Relaxed structures from a DFT study of Mo(CH3C(CH2)(CH3)N)((CH3)3CN)(N(CH3)2)2 adsorbed on Si-terminated hexagonal MoSi2(10-11)

They can include metastable forms and reference structures, such as a clean host or a free molecule. Learned potentials proposed many of the starting structures, and made any amorphous part.

A slab (C12H29Mo31N4Si70), relaxed in rev-vdW-DF2 with the first 45 atoms held:
146
Lattice="13.8718 0 0 -5.2924 12.8226 0 0 0 25" pbc="T T F"
Si 7.802 1.327 6.018
Si 2.546 1.763 6
Si 3.97 3.891 6.018
Si -1.287 4.328 6
Si 0.137 6.456 6.018
Si 8.752 6.892 6
Si -3.696 9.02 6.018
Si 4.919 9.457 6
Si 6.343 11.585 6.018
Si 1.086 12.021 6
Si 11.927 1.24 6.596
Si 8.094 3.804 6.596
Si 4.261 6.369 6.596
Si 0.429 8.933 6.596
Si -3.404 11.498 6.596
Si 5.538 2.025 7.139
Mo 0.258 2.458 7.148
Si 1.705 4.59 7.139
Mo 10.297 5.023 7.148
Si -2.128 7.154 7.139
Mo 6.464 7.587 7.148
Si 7.911 9.719 7.139
Mo 2.631 10.152 7.148
Si 4.079 12.283 7.139
Mo -1.202 12.716 7.148
Mo 9.633 1.958 7.717
Mo 5.8 4.523 7.717
Mo 1.968 7.087 7.717
Mo -1.865 9.652 7.717
Mo 8.174 12.216 7.717
Mo 7.054 0.176 8.287
Si 1.803 0.589 8.296
Mo 3.221 2.74 8.287
Si 11.842 3.153 8.296
Mo -0.612 5.305 8.287
Si 8.009 5.718 8.296
Mo 9.427 7.869 8.287
Si 4.176 8.282 8.296
Mo 5.594 10.434 8.287
Si 0.343 10.847 8.296
Si 11.172 0.112 8.839
Si 7.34 2.676 8.839
Si 3.507 5.241 8.839
Si -0.326 7.805 8.839
Si -4.159 10.37 8.839
Si 4.704 0.886 9.417
Si 13.308 1.32 9.38
Si 0.841 3.449 9.412
Si 9.473 3.88 9.38
Si 10.891 6 9.415
Si 5.643 6.45 9.376
Si 7.043 8.563 9.41
Si 1.808 9.021 9.359
Si 3.246 11.128 9.416
Si -2.009 11.593 9.417
Si -2.693 8.459 10.045
Si 8.786 0.778 10.131
Si 4.979 3.363 10.073
Si 1.131 5.912 10.053
Si 7.364 11.043 10.067
Si 2.44 1.569 10.482
Mo 11.008 1.961 10.471
Mo 7.178 4.516 10.493
Mo 3.343 7.078 10.489
Mo -0.512 9.705 10.493
Si -1.422 4.12 10.578
Si 8.61 6.659 10.559
Si 4.793 9.248 10.582
Si 0.98 11.801 10.591
Mo -4.262 12.234 10.602
Mo 2.69 4.065 11.113
Mo -1.127 6.625 11.145
Mo 8.898 9.129 11.097
Mo 6.496 1.474 11.203
Mo 5.107 11.767 11.236
Mo 0.102 2.239 11.606
Mo 10.134 4.789 11.6
Mo 6.287 7.347 11.599
Mo 2.443 9.863 11.587
Mo -1.372 12.531 11.735
Si 12.628 0.133 11.841
Si 4.842 5.309 11.848
Si 1.109 7.736 11.844
Si 8.746 2.708 11.86
Si -2.779 10.335 11.876
Si 4.149 2.228 12.227
Si 0.388 4.719 12.22
Si 10.408 7.252 12.192
Si 6.6 9.792 12.221
Si 2.771 12.23 12.313
Si 10.277 1.059 12.828
Si 11.727 2.989 12.799
Si 7.937 5.565 12.811
Si 4.061 8.037 12.835
Si -1.278 8.566 12.813
Si 0.34 10.271 12.836
Si 8.881 10.942 12.785
Si 1.958 1.032 12.915
Si 6.346 3.728 12.865
Si 2.574 6.067 12.881
H 6.451 1.259 13.199
C 7.013 0.344 13.607
N -0.403 11.724 13.653
Mo -2.559 11.551 14.208
H 7.721 0.872 14.272
C 0.653 12.456 14.483
N 2.067 0.526 14.63
H 2.331 3.262 14.573
H 8.067 8.847 14.599
H 9.852 8.757 14.626
N 9.069 10.742 14.594
H 4.721 1.404 14.66
H -0.075 2.182 14.708
H 7.904 12.492 14.855
C 8.983 9.313 15
H 1.858 10.657 14.952
H -0.238 9.436 15.246
H 7.038 10.97 15.182
C 5.272 0.715 15.314
C 8.005 11.493 15.294
C 2.547 2.801 15.549
C 1.413 11.531 15.455
H 3.628 2.643 15.63
C 1.734 1.504 15.746
C 0.25 1.917 15.724
N -2.062 10.399 15.78
H 6.02 1.294 15.876
H 2.237 12.099 15.913
H 4.568 0.262 16.023
C -0.999 9.437 16.027
H -0.408 1.136 16.119
H -1.431 8.415 16.068
H 8.95 9.246 16.096
H 2.254 3.52 16.329
H 0.755 11.19 16.261
H 0.123 2.807 16.358
H 8.225 11.586 16.37
H -3.786 11.027 16.845
H -0.516 9.626 17.004
C -2.875 10.444 16.989
C 2.046 0.917 17.125
H 3.069 0.529 17.195
H -3.146 9.424 17.32
H 1.344 0.118 17.387
H -2.3 10.91 17.813
H 1.934 1.712 17.878

A slab (C12H29Mo31N4Si70, net moment 0.4 μB), relaxed in rev-vdW-DF2 with the first 45 atoms held:
146
Lattice="13.8718 0 0 -5.2924 12.8226 0 0 0 25" pbc="T T F"
Si 7.802 1.327 6.018
Si 2.546 1.763 6
Si 3.97 3.891 6.018
Si -1.287 4.328 6
Si 0.137 6.456 6.018
Si 8.752 6.892 6
Si -3.696 9.02 6.018
Si 4.919 9.457 6
Si 6.343 11.585 6.018
Si 1.086 12.021 6
Si 11.927 1.24 6.596
Si 8.094 3.804 6.596
Si 4.261 6.369 6.596
Si 0.429 8.933 6.596
Si -3.404 11.498 6.596
Si 5.538 2.025 7.139
Mo 0.258 2.458 7.148
Si 1.705 4.59 7.139
Mo 10.297 5.023 7.148
Si -2.128 7.154 7.139
Mo 6.464 7.587 7.148
Si 7.911 9.719 7.139
Mo 2.631 10.152 7.148
Si 4.079 12.283 7.139
Mo -1.202 12.716 7.148
Mo 9.633 1.958 7.717
Mo 5.8 4.523 7.717
Mo 1.968 7.087 7.717
Mo -1.865 9.652 7.717
Mo 8.174 12.216 7.717
Mo 7.054 0.176 8.287
Si 1.803 0.589 8.296
Mo 3.221 2.74 8.287
Si 11.842 3.153 8.296
Mo -0.612 5.305 8.287
Si 8.009 5.718 8.296
Mo 9.427 7.869 8.287
Si 4.176 8.282 8.296
Mo 5.594 10.434 8.287
Si 0.343 10.847 8.296
Si 11.172 0.112 8.839
Si 7.34 2.676 8.839
Si 3.507 5.241 8.839
Si -0.326 7.805 8.839
Si -4.159 10.37 8.839
Si 4.677 0.868 9.419
Si 13.307 1.321 9.382
Si 0.826 3.439 9.416
Si 9.484 3.89 9.376
Si 10.915 5.998 9.415
Si 5.666 6.456 9.381
Si 7.057 8.583 9.431
Si 1.817 9.026 9.363
Si 3.232 11.13 9.425
Si -2.027 11.58 9.367
Si 8.808 0.785 10.06
Si 4.992 3.328 10.052
Si 1.142 5.9 10.105
Si -2.689 8.477 10.06
Si 7.337 11.05 10.081
Mo 11.018 1.969 10.476
Si 8.627 6.706 10.505
Mo 3.38 7.088 10.471
Mo -0.487 9.652 10.483
Mo -4.325 12.219 10.47
Si 2.387 1.535 10.554
Si -1.418 4.124 10.618
Mo 7.203 4.546 10.582
Si 0.935 11.819 10.579
Si 4.813 9.243 10.694
Mo 6.527 1.488 11.143
Mo 2.673 4.004 11.086
Mo 5.059 11.766 11.142
Mo -1.117 6.628 11.209
Mo 8.913 9.184 11.167
Mo 0.067 2.22 11.62
Mo 10.108 4.814 11.605
Mo 2.429 9.888 11.628
Mo -1.392 12.471 11.596
Si 4.84 5.236 11.706
Mo 6.291 7.319 11.676
Si 0.995 7.89 11.739
Si 12.562 0.118 11.844
Si 8.764 2.681 11.78
Si -2.748 10.378 11.829
Si 4.15 2.086 12.19
Si 10.432 7.286 12.213
Si 2.728 12.388 12.203
Si 0.432 4.687 12.3
Si 6.663 9.831 12.352
Si 1.673 0.401 12.812
Si 10.25 1 12.816
Si 11.702 2.947 12.832
Si 3.529 7.892 12.847
Si 0.191 10.674 12.836
Si 8.855 11.267 12.806
Si 6.157 3.302 12.878
Si 8.185 6.08 12.92
Si -1.254 8.703 12.871
Si 2.705 5.66 13.051
N 5.122 7.611 13.692
Mo 5.76 5.489 14.061
H 4.075 10.391 14.117
H 3.051 3.079 14.341
C 6.589 9.561 14.255
H 8.559 3.563 14.438
H 7.529 9.011 14.414
N 7.734 5.984 14.579
N 6.484 3.214 14.658
N 3.449 5.145 14.697
H 10.462 5.571 14.709
C 5.401 8.732 14.735
H 8.112 1.872 14.777
H 6.652 10.509 14.817
H 4.643 2.192 15.017
C 7.883 2.927 15.013
C 4.235 9.717 14.966
C 2.878 3.839 15.112
H 9.618 7.906 15.102
H 1.784 3.936 15.233
H 3.278 9.218 15.189
H 6.099 1.257 15.376
C 5.651 2.265 15.425
H 3.276 7.123 15.462
H 9.859 4.227 15.695
C 9.956 5.315 15.65
C 3.05 6.098 15.76
C 8.619 6.083 15.794
H 4.499 10.333 15.843
H 1.963 6.028 15.947
H 6.287 7.199 16.008
C 9.053 7.555 15.981
H 8.052 3.082 16.089
H 3.306 3.524 16.075
C 5.684 8.106 16.108
H 8.206 8.226 16.142
H 5.601 2.575 16.484
H 10.616 5.617 16.477
H 4.759 7.859 16.643
H 3.583 5.859 16.695
H 6.239 8.818 16.738
H 7.216 4.76 16.856
H 9.713 7.629 16.859
C 7.883 5.607 17.068
H 7.281 6.404 17.522
H 8.615 5.283 17.824

A slab (C12H29Mo31N4Si70), relaxed in rev-vdW-DF2 with the first 45 atoms held:
146
Lattice="13.8718 0 0 -5.2924 12.8226 0 0 0 25" pbc="T T F"
Si 7.802 1.327 6.018
Si 2.546 1.763 6
Si 3.97 3.891 6.018
Si -1.287 4.328 6
Si 0.137 6.456 6.018
Si 8.752 6.892 6
Si -3.696 9.02 6.018
Si 4.919 9.457 6
Si 6.343 11.585 6.018
Si 1.086 12.021 6
Si 11.927 1.24 6.596
Si 8.094 3.804 6.596
Si 4.261 6.369 6.596
Si 0.429 8.933 6.596
Si -3.404 11.498 6.596
Si 5.538 2.025 7.139
Mo 0.258 2.458 7.148
Si 1.705 4.59 7.139
Mo 10.297 5.023 7.148
Si -2.128 7.154 7.139
Mo 6.464 7.587 7.148
Si 7.911 9.719 7.139
Mo 2.631 10.152 7.148
Si 4.079 12.283 7.139
Mo -1.202 12.716 7.148
Mo 9.633 1.958 7.717
Mo 5.8 4.523 7.717
Mo 1.968 7.087 7.717
Mo -1.865 9.652 7.717
Mo 8.174 12.216 7.717
Mo 7.054 0.176 8.287
Si 1.803 0.589 8.296
Mo 3.221 2.74 8.287
Si 11.842 3.153 8.296
Mo -0.612 5.305 8.287
Si 8.009 5.718 8.296
Mo 9.427 7.869 8.287
Si 4.176 8.282 8.296
Mo 5.594 10.434 8.287
Si 0.343 10.847 8.296
Si 11.172 0.112 8.839
Si 7.34 2.676 8.839
Si 3.507 5.241 8.839
Si -0.326 7.805 8.839
Si -4.159 10.37 8.839
Si 4.7 0.875 9.425
Si 13.315 1.333 9.371
Si 0.863 3.458 9.407
Si 9.475 3.9 9.379
Si 10.877 6.011 9.428
Si 5.636 6.454 9.372
Si 7.048 8.564 9.423
Si 1.812 9.02 9.376
Si 3.229 11.127 9.429
Si -2.019 11.582 9.381
Si -2.689 8.483 10.041
Si 8.808 0.769 10.066
Si 4.963 3.344 10.088
Si 1.135 5.921 10.073
Si 7.343 11.019 10.075
Mo 11.035 1.986 10.541
Si -1.41 4.148 10.549
Mo 7.173 4.53 10.477
Mo 3.34 7.088 10.482
Mo -0.478 9.655 10.476
Mo -4.318 12.198 10.539
Si 2.436 1.553 10.561
Si 8.599 6.688 10.594
Si 4.778 9.242 10.591
Si 0.942 11.813 10.585
Mo 8.9 9.184 11.138
Mo 5.067 11.732 11.149
Mo 6.532 1.483 11.181
Mo 2.692 4.045 11.163
Mo -1.125 6.62 11.165
Mo 0.124 2.233 11.601
Mo 10.076 4.819 11.635
Mo 6.265 7.347 11.603
Mo 2.447 9.912 11.617
Mo -1.397 12.473 11.627
Si 12.587 0.105 11.761
Si 8.713 2.701 11.767
Si 4.891 5.26 11.845
Si 1.072 7.835 11.828
Si -2.719 10.322 11.811
Si 4.208 2.131 12.246
Si 0.391 4.719 12.218
Si 10.437 7.298 12.171
Si 6.606 9.806 12.223
Si 2.719 12.362 12.261
Si 1.657 0.487 12.75
Si 10.137 0.92 12.748
Si 11.947 2.806 12.808
Si 6.4 3.547 12.828
Si 7.793 5.541 12.819
Si 2.585 6.115 12.843
Si 4.038 8.074 12.822
Si -1.226 8.679 12.842
Si 0.21 10.637 12.82
Si 8.828 11.181 13.058
H 10.147 4.572 13.836
N 11.242 1.609 14.064
C 11.088 3.999 14.059
H 8.551 8.601 14.315
Mo 12.935 0.328 14.407
H 4.54 10.866 14.415
H 8.635 2.538 14.518
H 1.118 2.728 14.478
H 11.791 4.721 14.501
N -4.235 10.414 14.452
H 10.305 8.398 14.565
C 9.423 9.031 14.823
C 10.769 2.771 14.983
H 6.463 9.351 15.135
H -2.232 10.561 15.132
H -3.123 12.1 15.082
C -3.221 11.028 15.298
C 9.308 2.612 15.383
C 4.474 11.243 15.445
N 6.782 12.028 15.419
H 4.087 12.273 15.415
H 2.315 1.937 15.544
C 1.262 2.269 15.462
N 0.349 1.15 15.679
H 9.283 8.952 15.917
H 9.18 1.708 16
H -1.202 3.074 16.008
H 8.993 3.485 15.975
H 3.754 10.617 15.995
C 5.844 11.188 16.137
C 11.619 2.87 16.244
H 1.097 3.038 16.242
C 6.361 9.743 16.157
H -3.489 10.9 16.364
H 5.644 9.106 16.697
H 7.335 9.685 16.661
H 11.561 1.944 16.835
H 11.235 3.701 16.856
C 0.462 0.705 17.066
H 8.507 12.587 17.223
H 1.525 0.563 17.333
C 5.726 11.724 17.577
H 5.385 12.768 17.579
H 0.053 1.473 17.751
H 4.992 11.118 18.128
H 6.688 11.665 18.105
